Relaxed point defects in TiCu4Te4 (P-43m)

Each is one defect in a periodic cell, named by the atoms that it adds and removes. Nearby atoms may have rearranged, and its site needn't be the most stable one. Unless it was free, the lattice is the bulk crystal's, which may come from another functional.

One interstitial H atom (Cu24HTe24Ti6, charge +1), loosely relaxed in r2SCAN:
55
Lattice="-5.984 -5.984 5.984 -5.984 5.984 5.984 -5.984 0 -11.9679" pbc="T T T"
Cu -6.013 -0.031 -8.94
Te -10.421 -1.467 -7.526
Te -7.499 1.526 -7.493
Cu -11.921 -3.05 -6.015
Cu -8.967 0.018 -5.972
Ti -5.981 0.009 -5.982
Te -7.489 -1.508 -4.475
Te -10.459 1.526 -4.479
Te -13.454 4.491 -4.493
Te -10.417 -4.54 -4.35
Cu -14.961 -2.979 -2.99
Cu -8.955 -2.96 -2.989
Cu -11.966 -0.009 -3.007
Cu -5.986 0.011 -2.992
Cu -8.974 3 -2.993
Te -7.495 -4.461 -1.514
Te -10.45 -1.497 -1.521
Te -4.475 -1.508 -1.517
Te -13.481 1.512 -1.534
Te -7.494 1.522 -1.516
Te -10.447 4.476 -1.512
Cu -8.974 -5.969 0.001
Cu -11.963 -2.978 -0.004
Cu -5.983 -2.988 0.008
Cu -14.937 0.01 0.018
Ti -11.963 0.006 0.001
Cu -8.973 0.013 -0.001
Ti -5.99 0.013 -0.001
Cu -3.029 -0.035 0.038
Cu -11.964 2.991 -0.01
Cu -5.981 3.005 -0.004
Te -10.458 -4.461 1.509
Te -13.473 -1.507 1.522
Te -7.495 -1.505 1.513
Te -10.45 1.518 1.514
Te -4.473 1.526 1.518
Te -7.505 4.473 1.506
Cu -8.99 -2.961 2.97
Cu -2.981 -2.979 2.972
Cu -11.965 0.015 2.993
Cu -5.986 0.016 2.985
Cu -8.977 3.001 2.993
Te -7.627 -4.543 4.432
Te -10.451 -1.502 4.466
Te -7.486 1.526 4.474
H -5.275 -4.181 5.194
Ti -5.956 -5.91 5.956
Ti -11.969 0.004 5.98
Cu -8.967 -0.004 5.971
Ti -5.97 0.017 5.969
Cu -5.965 3.02 5.966
Te -7.458 -1.562 7.453
Te -10.437 1.511 7.494
Cu -11.984 0.01 8.951
Te -10.444 -1.468 10.445

One interstitial H atom (Cu24HTe24Ti6, charge -1), loosely relaxed in r2SCAN:
55
Lattice="-5.984 -5.984 5.984 -5.984 5.984 5.984 -5.984 0 -11.9679" pbc="T T T"
Cu -6 -0.002 -8.997
Te -7.547 1.462 -7.497
Cu -9.05 -0.04 -6.015
Cu -3.042 -0.034 -5.971
Ti -6.059 -0.06 -5.949
Te -10.465 -4.485 -4.478
Te -7.631 -1.63 -4.53
Te -10.507 1.487 -4.508
Te -4.54 1.438 -4.437
Cu -12.035 -0.026 -3.054
Cu -6.087 -0.171 -2.997
Cu -9.059 3.001 -3.033
Cu -8.052 -2 -1.815
Te -10.58 -1.615 -1.602
Te -13.522 1.473 -1.561
Te -4.275 -1.585 -1.504
H -6.91 -0.985 -1.488
Te -7.549 1.637 -1.515
Te -10.515 4.45 -1.511
Ti -6.098 -0.146 -0.184
Cu -6.012 -3.023 -0.086
Cu -9.002 -0.09 -0.104
Cu -12.013 -3.053 0.016
Cu -15.007 -0.012 -0.029
Ti -12.021 -0.049 -0.045
Cu -2.989 -0.006 0.008
Cu -12.016 2.943 -0.022
Cu -5.997 2.978 -0.008
Te -10.463 1.436 1.431
Te -7.546 -1.576 1.524
Te -13.53 -1.536 1.482
Te -4.507 1.472 1.457
Te -7.504 4.47 1.508
Cu -11.992 -0.018 2.941
Cu -6.006 -0.039 2.887
Cu -8.977 2.909 2.888
Cu -9.034 -3.047 2.997
Cu -3.023 -3.001 2.968
Cu -3.062 2.92 2.96
Te -10.485 -1.509 4.437
Te -4.528 -1.544 4.426
Te -13.565 1.435 4.406
Te -7.502 1.468 4.406
Te -4.498 4.45 4.438
Te -7.503 -4.491 4.454
Cu -9.006 0.005 5.939
Cu -6.031 2.975 5.938
Cu -6.001 -3.02 5.983
Ti -11.998 -0.009 5.962
Ti -6.037 -0.041 5.951
Ti -5.99 5.967 5.981
Te -7.568 -1.548 7.458
Te -10.476 1.512 7.456
Te -7.503 4.449 7.495
Cu -11.971 0.003 8.95

One interstitial H atom (Cu24HTe24Ti6, atomic moments summing to 0.8 μB), loosely relaxed in r2SCAN:
55
Lattice="-5.984 -5.984 5.984 -5.984 5.984 5.984 -5.984 0 -11.9679" pbc="T T T"
Cu -8.943 -2.958 -9.006
Cu -6.007 -0.023 -8.949
Te -7.5 1.525 -7.492
Cu -8.97 0.019 -5.98
Ti -5.992 0.006 -5.981
Cu -11.938 3.038 -6.002
Te -7.5 -1.5 -4.469
Te -10.457 1.526 -4.482
Te -13.45 4.495 -4.499
Te -10.387 -4.531 -4.3
Cu -11.971 0 -3.014
Cu -5.984 0.011 -2.993
Cu -8.981 3.002 -2.989
Cu -8.941 -2.949 -2.948
Te -7.489 -4.465 -1.498
Te -10.457 -1.486 -1.514
Te -4.488 -1.512 -1.508
Te -13.486 1.51 -1.522
Te -7.498 1.521 -1.519
Te -10.456 4.472 -1.502
Cu -8.978 -5.974 0.003
Cu -11.968 -2.975 -0.008
Cu -5.989 -2.983 0.02
Cu -14.951 0.003 0.031
Ti -11.975 0.008 0.006
Cu -8.978 0.017 0.001
Ti -5.997 0.009 0.002
Cu -3.02 -0.029 0.03
Cu -11.974 2.996 0
Cu -5.986 3.006 -0.006
Te -10.468 -4.462 1.499
Te -13.474 -1.512 1.525
Te -7.504 -1.494 1.52
Te -10.458 1.523 1.517
Te -4.481 1.525 1.509
Te -7.51 4.469 1.513
Cu -9.023 -2.945 2.961
Cu -11.971 0.016 2.995
Cu -5.995 0.028 2.986
Cu -8.983 3 3.007
Te -7.678 -4.531 4.405
Te -4.434 -1.454 4.424
Te -10.459 -1.487 4.474
Te -7.489 1.53 4.484
H -5.177 -4.372 5.165
Ti -5.921 -5.836 5.919
Cu -5.876 -3.082 5.872
Ti -11.973 0.006 5.998
Cu -8.965 0.002 5.994
Ti -5.97 0.001 5.966
Te -7.442 -1.577 7.439
Te -10.447 1.517 7.507
Cu -8.969 -2.979 8.963
Cu -12.001 0.02 8.967
Te -10.438 -1.482 10.431
